Relaxed surfaces of LuInN2 (R-3m)

Miller indices refer to the conventional cell with roughly a = 3.4 Å, c = 16.3 Å. A slab's termination, or an adsorbate's site, needn't be the most stable one. Unless it was free, the lattice is the bulk crystal's, which may come from another functional.

A (10-14) slab (7 In, 7 Lu and 14 N atoms), relaxed in r2SCAN+rVV10:
28
Lattice="3.3469 0 0 0 6.5646 0 0 0 29.3118" pbc="T T F"
N 0 3.206 7.63
Lu 1.673 4.87 7.641
N 0 6.495 7.647
In 1.673 1.591 7.669
N 1.673 4.94 9.91
Lu 0 0.017 9.961
N 1.673 1.631 10.004
In 0 3.287 9.954
N 0 0.066 12.31
Lu 1.673 1.709 12.308
N 0 3.351 12.31
In 1.673 4.991 12.314
N 1.673 1.784 14.647
In 0 0.13 14.656
Lu 0 3.413 14.656
N 1.673 5.042 14.665
N 0 0.195 17.001
In 1.673 1.835 16.998
N 0 3.475 17.001
Lu 1.673 5.117 17.004
N 1.673 5.195 19.308
Lu 0 0.244 19.351
N 1.673 1.886 19.402
In 0 3.539 19.358
In 1.673 5.235 21.643
N 0 0.331 21.665
Lu 1.673 1.956 21.671
N 0 3.619 21.682
